Relaxed structures from a DFT study of Cu at the coincidence interface of Ir(111) with Ta-terminated WC-type TaN(0001)

They can include metastable forms and reference structures, such as a clean host or a free molecule. Learned potentials proposed many of the starting structures, and made any amorphous part.

A periodic cell (CuIr95N39Ta52), relaxed in r2SCAN with the first 42 atoms held:
187
Lattice="10.8748 0 0 -5.4374 9.4178 0 -5.4374 3.1393 24.319" pbc="T T T"
N 0.795 2.905 20.418
N 3.692 3.577 20.423
N -1.303 5.081 20.423
N 1.629 5.771 20.401
N -6.347 6.482 20.418
N -0.437 7.926 20.418
N 2.497 8.655 20.423
N -4.267 4.31 20.462
N -3.405 7.219 20.454
N -5.475 9.406 20.454
N -2.546 10.105 20.454
N 0.405 10.814 20.462
N -7.564 11.607 20.462
Ta 5.283 3.018 21.908
Ta -2.583 3.983 21.908
Ta 0.355 4.648 21.879
Ta 3.238 5.229 21.879
Ta -4.751 5.972 21.906
Ta -1.693 6.804 21.905
Ta 1.294 7.435 21.879
Ta -6.691 8.131 21.905
Ta -3.809 8.91 21.89
Ta -0.793 9.563 21.906
Ta -8.689 10.312 21.908
Ta -5.882 11.196 21.906
Ta -3.043 11.796 21.905
Ir 1.629 5.771 24.042
Ir 0.355 3.316 24.122
Ir 3.125 3.526 24.098
Ir -1.063 5.597 24.098
Ir -6.483 5.896 24.122
Ir -5.123 8.137 24.125
Ir 0.139 8.101 24.122
Ir -8.05 8.189 24.098
Ir -2.482 8.158 24.125
Ir -3.821 10.435 24.125
Ir -3.694 5.772 24.177
Ir -6.584 10.38 24.177
Ir -1.148 10.579 24.177
Ir -2.432 3.304 24.312
Ir -5.079 3.487 24.312
Ir -9.352 10.521 24.312
Ir 3.037 1.794 2.139
Ir 5.74 1.816 2.093
Ir 0.288 1.889 2.148
Ir 8.437 1.873 2.094
Ir -1.114 4.211 2.103
Ir 1.654 4.2 2.095
Ir 4.354 4.159 2.099
Ir 7.043 4.182 2.097
Ir -2.498 6.534 2.131
Ir 0.26 6.53 2.089
Ir 5.66 6.534 2.137
Ir 2.985 6.567 2.087
Ir -1.048 8.861 2.136
Ir 1.663 8.918 2.101
Ir 4.37 8.956 2.13
Ir -3.803 8.901 2.201
Ir 4.371 1.036 4.33
Ir 7.088 1.04 4.312
Ir -1.074 1.07 4.329
Ir -2.442 3.416 4.315
Ir 0.284 3.432 4.322
Ir 2.993 3.406 4.32
Ir 5.707 3.394 4.314
Ir 4.336 5.749 4.322
Ir -3.818 5.752 4.332
Ir -1.078 5.765 4.327
Ir 1.639 5.761 4.319
Ir 0.299 8.101 4.324
Ir 2.998 8.109 4.322
Ir 1.642 1.062 4.358
Ir -5.169 8.105 4.359
Ir -2.429 8.104 4.359
Ir -1.079 2.607 6.529
Ir 4.342 2.626 6.527
Ir 7.081 2.607 6.511
Ir -2.409 4.978 6.533
Ir 5.727 4.969 6.532
Ir -3.783 7.322 6.549
Ir -5.164 9.676 6.544
Ir -2.434 9.691 6.55
Ir 0.282 9.685 6.535
Ir 3.001 9.66 6.515
Ir 1.627 2.633 6.557
Ir 0.291 4.974 6.569
Ir 2.992 4.976 6.564
Ir -1.044 7.334 6.565
Ir 1.643 7.318 6.565
Ir 4.346 7.307 6.556
Ir 2.978 1.841 8.747
Ir 8.43 1.772 8.692
Ir 5.678 1.877 8.694
Ir 7.133 4.182 8.707
Cu 1.597 8.84 8.714
Ir 4.375 8.848 8.737
Ir -3.797 8.889 8.749
Ir 0.262 1.783 8.768
Ir -1.054 4.139 8.761
Ir 1.654 4.185 8.794
Ir 4.379 4.216 8.753
Ir 0.263 6.513 8.807
Ir 3.017 6.529 8.791
Ir 5.765 6.531 8.77
Ir -2.409 6.557 8.755
Ir -1.103 8.925 8.773
Ir 1.542 10.386 10.814
Ir -2.409 3.261 10.91
Ir 5.791 3.446 10.883
Ir -3.683 5.706 11.014
Ir -2.45 8.144 11.049
Ir 2.847 8.118 11.036
Ir -6.614 10.343 10.993
Ir -1.096 10.56 10.994
Ir 0.358 3.331 11.069
Ir 3.093 3.496 11.079
Ir -1.045 5.588 11.099
Ir 4.39 5.811 11.057
Ir 0.157 8.044 11.115
Ir -5.129 8.07 11.066
Ir -3.838 10.436 11.055
Ir 1.632 5.754 11.184
Ta -0.476 1.788 13.276
Ta 2.38 2.377 13.29
Ta 5.27 3.047 13.287
Ta -2.59 3.996 13.289
Ta 0.342 4.653 13.327
Ta 3.24 5.231 13.326
Ta -4.746 5.997 13.287
Ta -1.687 6.821 13.287
Ta 1.303 7.453 13.327
Ta 4.159 8.155 13.268
Ta -3.821 8.916 13.282
Ta -0.808 9.594 13.294
Ta 2.151 10.369 13.258
N -2.132 2.203 14.735
N -4.274 4.332 14.737
N -3.41 7.232 14.732
N -5.485 9.416 14.724
N -2.557 10.113 14.736
N 0.385 10.832 14.737
N 0.784 2.908 14.774
N 3.681 3.587 14.778
N -1.31 5.09 14.776
N 1.622 5.78 14.797
N 4.521 6.497 14.771
N -0.44 7.938 14.777
N 2.488 8.685 14.765
Ta 2.459 2.39 16.165
Ta 5.384 3.114 16.16
Ta -2.57 3.858 16.16
Ta 0.363 4.578 16.177
Ta 3.292 5.292 16.176
Ta -4.664 6.019 16.16
Ta -1.729 6.749 16.163
Ta 1.214 7.474 16.176
Ta -6.738 8.203 16.157
Ta -3.816 8.919 16.152
Ta -0.877 9.636 16.163
Ta 2.051 10.376 16.152
Ta -5.905 11.104 16.157
N 0.787 2.877 17.597
N 3.718 3.589 17.598
N -4.24 4.324 17.598
N -1.318 5.058 17.598
N 1.625 5.778 17.599
N -6.323 6.505 17.595
N -3.403 7.226 17.594
N -0.468 7.951 17.597
N 2.473 8.688 17.595
N -5.484 9.407 17.593
N -2.554 10.117 17.596
N 0.379 10.844 17.597
N -7.578 11.582 17.596
Ta 5.389 3.106 19.037
Ta -2.567 3.85 19.037
Ta 0.367 4.573 19.021
Ta 3.296 5.285 19.021
Ta -4.66 6.012 19.032
Ta -1.728 6.742 19.029
Ta 1.217 7.466 19.021
Ta -6.733 8.195 19.027
Ta -3.811 8.914 19.031
Ta -0.873 9.63 19.032
Ta -8.819 10.368 19.035
Ta -5.901 11.1 19.031
Ta -2.973 11.803 19.03

A periodic cell (CuIr95N39Ta52), relaxed in r2SCAN with the first 42 atoms held:
187
Lattice="10.8748 0 0 -5.4374 9.4178 0 -5.4374 3.1393 24.319" pbc="T T T"
N 0.795 2.905 20.418
N 3.692 3.577 20.423
N -1.303 5.081 20.423
N 1.629 5.771 20.401
N -6.347 6.482 20.418
N -0.437 7.926 20.418
N 2.497 8.655 20.423
N -4.267 4.31 20.462
N -3.405 7.219 20.454
N -5.475 9.406 20.454
N -2.546 10.105 20.454
N 0.405 10.814 20.462
N -7.564 11.607 20.462
Ta 5.283 3.018 21.908
Ta -2.583 3.983 21.908
Ta 0.355 4.648 21.879
Ta 3.238 5.229 21.879
Ta -4.751 5.972 21.906
Ta -1.693 6.804 21.905
Ta 1.294 7.435 21.879
Ta -6.691 8.131 21.905
Ta -3.809 8.91 21.89
Ta -0.793 9.563 21.906
Ta -8.689 10.312 21.908
Ta -5.882 11.196 21.906
Ta -3.043 11.796 21.905
Ir 1.629 5.771 24.042
Ir 0.355 3.316 24.122
Ir 3.125 3.526 24.098
Ir -1.063 5.597 24.098
Ir -6.483 5.896 24.122
Ir -5.123 8.137 24.125
Ir 0.139 8.101 24.122
Ir -8.05 8.189 24.098
Ir -2.482 8.158 24.125
Ir -3.821 10.435 24.125
Ir -3.694 5.772 24.177
Ir -6.584 10.38 24.177
Ir -1.148 10.579 24.177
Ir -2.432 3.304 24.312
Ir -5.079 3.487 24.312
Ir -9.352 10.521 24.312
Ir 3.023 1.803 2.129
Ir 5.728 1.821 2.095
Ir 0.279 1.901 2.145
Ir 8.425 1.876 2.096
Ir -1.124 4.214 2.098
Ir 1.647 4.196 2.086
Ir 4.343 4.164 2.1
Ir 7.033 4.186 2.096
Ir -2.507 6.537 2.128
Ir 0.252 6.534 2.089
Ir 5.65 6.539 2.135
Ir 2.975 6.573 2.087
Ir -1.056 8.866 2.134
Ir 1.654 8.925 2.098
Ir 4.355 8.957 2.139
Ir -3.805 8.901 2.207
Ir 4.357 1.042 4.328
Ir -1.094 1.078 4.331
Ir 7.071 1.05 4.313
Ir -2.458 3.427 4.314
Ir 0.267 3.437 4.326
Ir 2.977 3.413 4.325
Ir 5.69 3.403 4.312
Ir -3.834 5.759 4.329
Ir -1.091 5.772 4.323
Ir 1.621 5.766 4.306
Ir 4.318 5.755 4.319
Ir 0.28 8.102 4.319
Ir 2.984 8.116 4.326
Ir 1.623 1.07 4.356
Ir -5.186 8.113 4.356
Ir -2.449 8.114 4.355
Ir -1.098 2.621 6.528
Ir 4.319 2.642 6.525
Ir 7.058 2.623 6.508
Ir -2.421 4.993 6.535
Ir 5.703 4.981 6.528
Ir -3.802 7.334 6.544
Ir 4.329 7.316 6.548
Ir -5.186 9.682 6.55
Ir -2.462 9.693 6.544
Ir 0.255 9.68 6.534
Ir 2.972 9.658 6.527
Ir 1.601 2.643 6.551
Ir 0.266 4.991 6.566
Ir 2.96 4.992 6.567
Ir -1.074 7.338 6.554
Ir 1.613 7.325 6.556
Ir 8.397 1.783 8.704
Ir 2.947 1.851 8.742
Ir 5.658 1.868 8.699
Ir 4.344 4.234 8.745
Ir 7.109 4.208 8.699
Ir -2.44 6.565 8.74
Ir -3.816 8.9 8.747
Ir 1.578 8.895 8.745
Ir 4.333 8.866 8.744
Ir 0.239 1.803 8.767
Ir -1.081 4.152 8.753
Ir 1.631 4.178 8.792
Cu 0.252 6.529 8.839
Ir 5.739 6.549 8.765
Ir 2.979 6.553 8.788
Ir -1.13 8.945 8.767
Ir -2.444 3.299 10.879
Ir 5.752 3.478 10.862
Ir 1.498 10.476 10.893
Ir 0.318 3.354 11.046
Ir -3.699 5.719 11.01
Ir -2.46 8.15 11.039
Ir -6.629 10.373 11.009
Ir -1.143 10.588 11
Ir 3.066 3.523 11.078
Ir -1.068 5.591 11.143
Ir 4.355 5.848 11.056
Ir -5.142 8.088 11.052
Ir 0.14 8.071 11.096
Ir 2.811 8.128 11.073
Ir -3.861 10.452 11.058
Ir 1.621 5.756 11.195
Ta -0.441 1.774 13.282
Ta 2.412 2.367 13.29
Ta 5.306 3.028 13.282
Ta -2.568 3.994 13.282
Ta 0.352 4.649 13.329
Ta 3.242 5.222 13.322
Ta -4.743 5.983 13.284
Ta -1.685 6.827 13.297
Ta 1.306 7.442 13.326
Ta 4.187 8.146 13.283
Ta -3.802 8.911 13.279
Ta -0.771 9.576 13.281
Ta 2.193 10.331 13.289
N -2.111 2.194 14.738
N -4.256 4.324 14.733
N -3.402 7.225 14.735
N -5.468 9.409 14.729
N -2.538 10.106 14.732
N 0.409 10.819 14.738
N 0.803 2.901 14.777
N 3.701 3.578 14.772
N -1.297 5.087 14.775
N 1.633 5.774 14.799
N 4.533 6.487 14.774
N -0.429 7.934 14.781
N 2.503 8.666 14.774
Ta 2.474 2.385 16.163
Ta 5.398 3.107 16.158
Ta -2.558 3.852 16.159
Ta 0.376 4.572 16.178
Ta 3.304 5.284 16.176
Ta -4.653 6.012 16.16
Ta -1.72 6.743 16.166
Ta 1.223 7.466 16.178
Ta -6.727 8.195 16.162
Ta -3.804 8.913 16.152
Ta -0.865 9.63 16.161
Ta 2.064 10.369 16.16
Ta -5.891 11.099 16.16
N 0.797 2.873 17.598
N 3.728 3.584 17.597
N -4.232 4.32 17.597
N -1.311 5.053 17.599
N 1.633 5.773 17.6
N -6.315 6.499 17.597
N -3.396 7.221 17.595
N -0.46 7.947 17.599
N 2.481 8.682 17.598
N -5.475 9.403 17.594
N -2.545 10.112 17.595
N 0.386 10.84 17.598
N -7.569 11.579 17.598
Ta 5.393 3.104 19.036
Ta -2.562 3.848 19.037
Ta 0.371 4.571 19.022
Ta 3.3 5.282 19.021
Ta -4.656 6.009 19.032
Ta -1.724 6.74 19.03
Ta 1.22 7.464 19.022
Ta -6.729 8.193 19.029
Ta -3.807 8.911 19.032
Ta -0.869 9.628 19.032
Ta -8.814 10.366 19.037
Ta -5.896 11.098 19.032
Ta -2.968 11.801 19.029

A periodic cell (CuIr95N39Ta52), relaxed in r2SCAN with the first 42 atoms held:
187
Lattice="10.8748 0 0 -5.4374 9.4178 0 -5.4374 3.1393 24.319" pbc="T T T"
N 0.795 2.905 20.418
N 3.692 3.577 20.423
N -1.303 5.081 20.423
N 1.629 5.771 20.401
N -6.347 6.482 20.418
N -0.437 7.926 20.418
N 2.497 8.655 20.423
N -4.267 4.31 20.462
N -3.405 7.219 20.454
N -5.475 9.406 20.454
N -2.546 10.105 20.454
N 0.405 10.814 20.462
N -7.564 11.607 20.462
Ta 5.283 3.018 21.908
Ta -2.583 3.983 21.908
Ta 0.355 4.648 21.879
Ta 3.238 5.229 21.879
Ta -4.751 5.972 21.906
Ta -1.693 6.804 21.905
Ta 1.294 7.435 21.879
Ta -6.691 8.131 21.905
Ta -3.809 8.91 21.89
Ta -0.793 9.563 21.906
Ta -8.689 10.312 21.908
Ta -5.882 11.196 21.906
Ta -3.043 11.796 21.905
Ir 1.629 5.771 24.042
Ir 0.355 3.316 24.122
Ir 3.125 3.526 24.098
Ir -1.063 5.597 24.098
Ir -6.483 5.896 24.122
Ir -5.123 8.137 24.125
Ir 0.139 8.101 24.122
Ir -8.05 8.189 24.098
Ir -2.482 8.158 24.125
Ir -3.821 10.435 24.125
Ir -3.694 5.772 24.177
Ir -6.584 10.38 24.177
Ir -1.148 10.579 24.177
Ir -2.432 3.304 24.312
Ir -5.079 3.487 24.312
Ir -9.352 10.521 24.312
Ir 3.021 1.804 2.132
Ir 5.726 1.823 2.096
Ir 0.278 1.898 2.139
Ir 8.424 1.877 2.098
Ir -1.125 4.213 2.102
Ir 1.643 4.197 2.091
Ir 4.341 4.165 2.101
Ir 7.03 4.187 2.097
Ir -2.508 6.538 2.133
Ir 0.25 6.534 2.09
Ir 5.648 6.541 2.136
Ir 2.972 6.572 2.09
Ir -1.059 8.867 2.137
Ir 1.651 8.924 2.102
Ir 4.357 8.963 2.13
Ir -3.814 8.908 2.201
Ir 4.352 1.045 4.332
Ir -1.096 1.075 4.331
Ir 7.069 1.052 4.31
Ir -2.464 3.423 4.319
Ir 0.262 3.434 4.331
Ir 2.973 3.414 4.325
Ir 5.684 3.404 4.312
Ir -3.841 5.761 4.329
Ir -1.097 5.774 4.332
Ir 1.619 5.768 4.309
Ir 4.315 5.759 4.321
Ir 0.28 8.108 4.32
Ir 2.98 8.117 4.324
Ir 1.62 1.069 4.357
Ir -5.19 8.116 4.356
Ir -2.45 8.114 4.354
Ir -1.108 2.617 6.535
Ir 4.312 2.643 6.534
Ir 7.05 2.624 6.507
Ir -2.439 4.983 6.524
Ir 5.697 4.982 6.531
Ir -3.811 7.333 6.547
Ir -1.082 7.337 6.548
Ir -5.189 9.682 6.55
Ir -2.463 9.701 6.549
Ir 0.251 9.696 6.534
Ir 2.964 9.663 6.535
Ir 1.601 2.641 6.556
Ir 0.263 4.98 6.561
Ir 2.966 4.99 6.566
Ir 1.612 7.328 6.569
Ir 4.327 7.317 6.554
Ir 8.384 1.785 8.714
Ir 2.952 1.856 8.747
Ir 5.659 1.889 8.702
Ir 7.102 4.204 8.694
Ir -2.435 6.564 8.74
Ir 4.336 8.875 8.749
Ir 0.236 1.801 8.768
Ir -1.083 4.152 8.76
Ir 1.624 4.183 8.797
Ir 4.341 4.234 8.755
Ir 0.245 6.531 8.79
Ir 2.968 6.566 8.8
Ir 5.737 6.554 8.768
Ir -3.813 8.911 8.755
Ir -1.127 8.919 8.753
Ir 1.56 8.903 8.771
Ir -2.465 3.299 10.889
Ir 5.746 3.534 10.886
Ir 1.416 10.48 10.933
Cu -1.188 10.591 10.899
Ir -3.71 5.739 10.997
Ir -2.466 8.156 11.034
Ir -6.636 10.38 11.015
Ir 0.32 3.346 11.059
Ir 3.056 3.52 11.08
Ir -1.067 5.617 11.086
Ir 4.348 5.86 11.057
Ir -5.142 8.1 11.066
Ir 0.147 8.059 11.082
Ir 2.808 8.156 11.098
Ir -3.864 10.457 11.073
Ir 1.611 5.769 11.189
Ta -0.451 1.77 13.292
Ta 2.412 2.379 13.287
Ta 5.318 3.003 13.278
Ta -2.563 3.987 13.288
Ta 0.347 4.65 13.326
Ta 3.25 5.227 13.325
Ta -4.743 5.979 13.285
Ta -1.684 6.826 13.288
Ta 1.307 7.448 13.331
Ta -6.678 8.146 13.29
Ta -3.776 8.915 13.282
Ta -0.772 9.57 13.255
Ta 2.185 10.331 13.299
N -2.11 2.194 14.743
N -4.254 4.319 14.733
N -3.398 7.227 14.733
N -5.468 9.412 14.731
N -2.545 10.104 14.737
N 0.423 10.812 14.739
N 0.803 2.904 14.775
N 3.706 3.576 14.766
N -1.295 5.089 14.777
N 1.634 5.776 14.797
N 4.538 6.486 14.776
N -0.426 7.953 14.761
N 2.503 8.667 14.778
Ta -0.865 9.634 16.15
Ta 2.476 2.385 16.162
Ta 5.4 3.105 16.157
Ta -2.556 3.853 16.161
Ta 0.376 4.575 16.177
Ta 3.306 5.285 16.175
Ta -4.651 6.011 16.16
Ta -1.719 6.747 16.162
Ta 1.224 7.469 16.177
Ta -6.725 8.195 16.164
Ta -3.803 8.913 16.153
Ta 2.066 10.369 16.165
Ta -5.889 11.101 16.163
N 0.799 2.875 17.597
N 3.729 3.585 17.596
N -4.231 4.32 17.597
N -1.309 5.055 17.598
N 1.634 5.774 17.599
N -6.313 6.499 17.597
N -3.394 7.221 17.594
N -0.46 7.95 17.594
N 2.481 8.681 17.599
N -5.473 9.403 17.595
N -2.543 10.113 17.593
N 0.385 10.839 17.596
N -7.568 11.58 17.6
Ta 5.393 3.104 19.036
Ta -2.562 3.849 19.037
Ta 0.372 4.571 19.021
Ta 3.301 5.282 19.021
Ta -4.655 6.009 19.032
Ta -1.723 6.741 19.029
Ta 1.22 7.464 19.021
Ta -6.728 8.193 19.03
Ta -3.806 8.912 19.032
Ta -0.869 9.628 19.03
Ta -8.814 10.366 19.038
Ta -5.895 11.098 19.033
Ta -2.968 11.802 19.029

A slab (CuIr96N39Ta52, net moment 3 μB), relaxed in r2SCAN with the first 42 atoms held:
188
Lattice="10.8748 0 0 -5.4374 9.4178 0 0 0 34.94" pbc="T T F"
N 0.794 2.904 13.614
N 3.691 3.576 13.62
N -1.304 5.081 13.62
N 1.628 5.771 13.597
N 4.528 6.481 13.614
N -0.437 7.926 13.614
N 2.497 8.654 13.62
N 2.89 0.687 13.651
N 5.841 1.395 13.658
N 8.748 2.189 13.658
N 6.608 4.309 13.658
N -3.405 7.219 13.651
N 5.399 9.405 13.651
Ta 4.644 0.145 15.103
Ta 7.623 0.894 15.105
Ta -0.446 1.777 15.103
Ta 2.394 2.377 15.102
Ta 5.282 3.017 15.105
Ta 8.292 3.983 15.105
Ta 0.354 4.648 15.075
Ta 3.237 5.228 15.075
Ta 6.123 5.971 15.103
Ta -1.693 6.804 15.102
Ta 1.293 7.435 15.075
Ta 4.184 8.131 15.102
Ta -3.809 8.91 15.086
Ir 1.628 5.771 17.238
Ir 1.616 1.017 17.322
Ir 0.355 3.316 17.318
Ir 3.124 3.526 17.295
Ir -1.064 5.597 17.295
Ir 4.391 5.895 17.318
Ir 0.139 8.101 17.318
Ir 5.751 8.137 17.322
Ir -2.483 8.158 17.322
Ir 2.824 8.189 17.295
Ir 9.727 0.962 17.374
Ir 4.289 1.16 17.374
Ir 7.18 5.771 17.374
Ir 6.96 1.103 17.509
Ir 8.442 3.304 17.509
Ir 5.795 3.487 17.509
Cu 3.723 3.593 4.631
Ta 4.556 0.219 6.498
Ta 7.484 0.944 6.507
Ta -0.461 1.664 6.507
Ta 2.433 2.357 6.502
Ta 5.437 3.101 6.504
Ta 8.319 3.839 6.509
Ta 0.374 4.562 6.493
Ta 3.291 5.332 6.497
Ta 6.228 6.011 6.499
Ta -1.719 6.736 6.502
Ta 1.209 7.461 6.502
Ta 4.137 8.184 6.505
Ta -3.809 8.909 6.509
N 3.72 3.595 7.949
N 2.88 0.687 7.97
N 5.819 1.416 7.972
N 8.739 2.149 7.973
N 0.782 2.869 7.967
N 6.658 4.324 7.971
N -1.297 5.048 7.963
N 1.62 5.779 7.962
N 4.56 6.505 7.967
N -3.394 7.215 7.966
N -0.467 7.948 7.963
N 2.466 8.67 7.968
N 5.394 9.394 7.972
Ta 0.372 4.564 9.35
Ta 3.302 5.284 9.348
Ta 4.557 0.215 9.359
Ta 7.486 0.942 9.364
Ta -0.463 1.667 9.363
Ta 2.467 2.389 9.354
Ta 5.391 3.113 9.359
Ta 8.32 3.84 9.363
Ta 6.227 6.011 9.36
Ta -1.72 6.737 9.356
Ta 1.21 7.463 9.353
Ta 4.14 8.187 9.359
Ta -3.809 8.909 9.364
N 2.886 0.696 10.799
N 5.815 1.421 10.8
N 8.738 2.153 10.801
N 0.792 2.873 10.789
N 3.721 3.59 10.785
N 6.643 4.319 10.8
N -1.306 5.049 10.789
N 1.628 5.77 10.778
N 4.556 6.495 10.789
N -3.396 7.217 10.798
N -0.464 7.944 10.789
N 2.47 8.673 10.791
N 5.394 9.397 10.8
Ta 4.565 0.209 12.231
Ta 7.494 0.945 12.237
Ta -0.461 1.677 12.232
Ta 2.466 2.384 12.225
Ta 5.391 3.104 12.235
Ta 8.312 3.846 12.237
Ta 0.371 4.569 12.212
Ta 3.297 5.282 12.211
Ta 6.218 6.007 12.231
Ta -1.723 6.738 12.226
Ta 1.217 7.461 12.213
Ta 4.142 8.189 12.227
Ta -3.809 8.91 12.234
Ir 0.256 0.257 19.609
Ir 2.977 0.299 19.609
Ir 8.369 0.262 19.647
Ir 1.657 2.651 19.619
Ir 4.362 2.689 19.647
Ir -2.409 4.945 19.648
Ir 0.296 4.965 19.613
Ir 2.992 5.02 19.614
Ir -3.784 7.34 19.609
Ir -1.087 7.307 19.619
Ir 1.597 7.329 19.614
Ir 4.317 7.356 19.619
Ir 5.65 0.263 19.651
Ir -1.049 2.591 19.65
Ir 7.066 2.631 19.712
Ir 5.722 5.043 19.65
Ir 0.289 1.833 21.839
Ir 2.995 1.851 21.842
Ir -1.069 4.182 21.845
Ir 1.645 4.2 21.835
Ir 4.355 4.228 21.845
Ir -2.447 6.55 21.842
Ir 0.261 6.543 21.835
Ir 2.983 6.57 21.836
Ir 5.71 6.579 21.839
Ir -3.808 8.91 21.831
Ir -1.11 8.901 21.839
Ir 1.603 8.902 21.845
Ir 4.342 8.913 21.842
Ir 5.696 1.848 21.86
Ir 8.432 1.835 21.86
Ir 7.075 4.212 21.86
Ir 1.632 1.061 24.075
Ir 4.345 1.056 24.071
Ir 7.066 1.058 24.068
Ir 9.793 1.062 24.071
Ir 0.276 3.416 24.067
Ir 2.991 3.417 24.065
Ir 5.705 3.42 24.069
Ir 8.431 3.416 24.068
Ir -1.09 5.769 24.066
Ir 1.629 5.771 24.057
Ir 4.346 5.776 24.067
Ir 7.064 5.776 24.071
Ir -2.45 8.124 24.075
Ir 0.267 8.121 24.067
Ir 2.988 8.127 24.066
Ir 5.708 8.128 24.075
Ir 0.273 0.278 26.281
Ir 2.99 0.275 26.281
Ir 5.708 0.275 26.278
Ir 8.428 0.278 26.276
Ir -1.086 2.632 26.278
Ir 1.633 2.632 26.278
Ir 4.349 2.631 26.276
Ir 7.068 2.632 26.275
Ir -2.448 4.987 26.276
Ir 0.273 4.985 26.276
Ir 2.989 4.988 26.275
Ir 5.707 4.988 26.278
Ir -3.809 7.342 26.281
Ir -1.09 7.338 26.279
Ir 1.629 7.34 26.276
Ir 4.347 7.343 26.278
Ir 5.709 1.846 28.448
Ir 8.428 1.847 28.448
Ir -1.087 4.2 28.448
Ir 1.634 4.201 28.448
Ir 4.351 4.202 28.448
Ir 7.068 4.202 28.448
Ir 0.27 6.554 28.447
Ir 2.99 6.558 28.447
Ir 1.63 8.911 28.447
Ir 0.273 1.849 28.45
Ir 2.993 1.846 28.451
Ir -2.449 6.555 28.451
Ir 5.707 6.556 28.451
Ir -3.807 8.911 28.453
Ir -1.087 8.909 28.451
Ir 4.35 8.913 28.452
